Relaxed structures from a DFT study of these cases:
- the etch step (*O)(*Si)(*SiH)SiH + H(g) → (*O)(*Si)SiH2 + *SiH• (H• breaking the Si-Si dimer bond; O inserted in one of its back bonds) on Si(100)-(2×1), with one H on each dimer atom
- the etch step H(g) → H (on its neighbour Si), with the surface's Si-Si parted (the first reaction of H• near the Si-Si dimer bond of (*O)(*Si)(*SiH)SiH; O inserted in one of its back bonds) on Si(100)-(2×1), with one H on each dimer atom

They can include metastable forms and reference structures, such as a clean host or a free molecule. Learned potentials proposed many of the starting structures, and made any amorphous part.

A slab (H25OSi56, net moment 1 μB), relaxed in r2SCAN+rVV10 with the first 32 atoms held:
82
Lattice="10.8715 0 0 0 10.8715 0 0 0 25" pbc="T T F"
H 0.806 0.806 6.005
H 6.239 0.804 6
H 1.912 1.912 6.005
H 7.35 1.914 6
H 3.524 3.524 6.005
H 8.957 3.522 6
H 4.63 4.63 6.005
H 10.068 4.632 6
H 0.804 6.239 6
H 6.242 6.242 6.005
H 7.348 7.348 6.005
H 1.914 7.35 6
H 3.522 8.957 6
H 8.959 8.959 6.005
H 4.632 10.068 6
H 10.066 10.066 6.005
Si 0 0 6.928
Si 5.436 0 6.928
Si 2.718 2.718 6.928
Si 8.154 2.718 6.928
Si 0 5.436 6.928
Si 5.436 5.436 6.928
Si 2.718 8.154 6.928
Si 8.154 8.154 6.928
Si 4.077 1.359 8.287
Si 9.513 1.359 8.287
Si 1.359 4.077 8.287
Si 6.795 4.077 8.287
Si 4.077 6.795 8.287
Si 9.513 6.795 8.287
Si 1.359 9.513 8.287
Si 6.795 9.513 8.287
Si 2.73 0.004 9.645
Si 8.128 0.025 9.641
Si 5.454 2.698 9.644
Si 10.865 2.735 9.644
Si 8.165 5.417 9.643
Si 2.695 5.457 9.647
Si 0.03 8.121 9.639
Si 5.418 8.161 9.642
Si 4.071 4.073 10.93
Si 9.516 9.505 10.897
Si 1.38 1.394 10.97
Si 9.517 4.075 11.05
Si 6.774 6.769 10.951
Si 4.072 9.519 11.035
Si 6.787 1.363 11.08
Si 1.359 6.784 11.089
Si 8.154 8.153 12.22
Si 0.003 10.858 12.216
Si 2.74 2.777 12.327
Si 5.414 5.389 12.289
Si 2.726 8.186 12.44
Si 8.174 2.721 12.453
Si 10.849 5.42 12.475
Si 5.42 10.853 12.451
Si 9.556 1.239 13.686
Si 4.002 1.389 13.743
Si 6.761 4.13 13.745
Si 4.196 6.822 13.685
Si 9.43 6.869 13.712
Si 6.886 9.459 13.696
Si 1.279 9.575 13.711
Si 1.3 3.953 13.801
Si 0.431 2.112 14.946
Si 7.651 5.956 14.949
Si 5.988 7.696 14.917
Si 10.358 8.654 14.931
Si 8.653 10.354 14.928
Si 2.191 0.473 14.955
Si 5.361 2.777 15.012
O 2.002 4.756 15.054
Si 3.074 5.909 15.491
H 6.052 2.1 16.151
H 2.341 7.027 16.151
H 2.563 0.08 16.346
H 0.041 2.505 16.332
H 8.03 5.6 16.348
H 5.566 8.06 16.304
H 10.73 8.283 16.328
H 8.277 10.748 16.317
H 4.028 5.343 16.481

A slab (H25OSi56, net moment 1 μB), relaxed in r2SCAN+rVV10 with the first 32 atoms held:
82
Lattice="10.8715 0 0 0 10.8715 0 0 0 25" pbc="T T F"
H 0.806 0.806 6.005
H 6.239 0.804 6
H 1.912 1.912 6.005
H 7.35 1.914 6
H 3.524 3.524 6.005
H 8.957 3.522 6
H 4.63 4.63 6.005
H 10.068 4.632 6
H 0.804 6.239 6
H 6.242 6.242 6.005
H 7.348 7.348 6.005
H 1.914 7.35 6
H 3.522 8.957 6
H 8.959 8.959 6.005
H 4.632 10.068 6
H 10.066 10.066 6.005
Si 0 0 6.928
Si 5.436 0 6.928
Si 2.718 2.718 6.928
Si 8.154 2.718 6.928
Si 0 5.436 6.928
Si 5.436 5.436 6.928
Si 2.718 8.154 6.928
Si 8.154 8.154 6.928
Si 4.077 1.359 8.287
Si 9.513 1.359 8.287
Si 1.359 4.077 8.287
Si 6.795 4.077 8.287
Si 4.077 6.795 8.287
Si 9.513 6.795 8.287
Si 1.359 9.513 8.287
Si 6.795 9.513 8.287
Si 2.73 0.005 9.645
Si 8.128 0.025 9.641
Si 5.454 2.697 9.644
Si 10.865 2.734 9.644
Si 8.165 5.417 9.643
Si 2.695 5.457 9.647
Si 0.03 8.121 9.639
Si 5.418 8.16 9.642
Si 4.07 4.073 10.929
Si 9.516 9.505 10.898
Si 1.38 1.395 10.971
Si 9.517 4.074 11.049
Si 6.774 6.769 10.951
Si 4.073 9.52 11.034
Si 6.787 1.362 11.081
Si 1.359 6.784 11.089
Si 8.154 8.153 12.221
Si 0.003 10.858 12.217
Si 2.74 2.779 12.329
Si 5.414 5.389 12.289
Si 2.726 8.186 12.439
Si 8.175 2.721 12.452
Si 10.848 5.419 12.473
Si 5.42 10.853 12.453
Si 9.556 1.238 13.687
Si 4.004 1.389 13.743
Si 6.761 4.129 13.744
Si 4.195 6.822 13.684
Si 9.43 6.869 13.711
Si 6.885 9.457 13.698
Si 1.28 9.575 13.711
Si 1.298 3.955 13.801
Si 0.432 2.112 14.946
Si 7.654 5.954 14.949
Si 5.988 7.691 14.917
Si 10.359 8.653 14.931
Si 8.653 10.353 14.928
Si 2.192 0.474 14.955
Si 5.376 2.765 15.015
O 1.993 4.765 15.053
Si 3.074 5.91 15.491
H 6.101 2.052 16.11
H 2.353 7.028 16.162
H 2.564 0.08 16.346
H 0.041 2.504 16.333
H 8.034 5.599 16.348
H 5.566 8.055 16.304
H 10.732 8.282 16.327
H 8.279 10.745 16.318
H 4.032 5.333 16.472
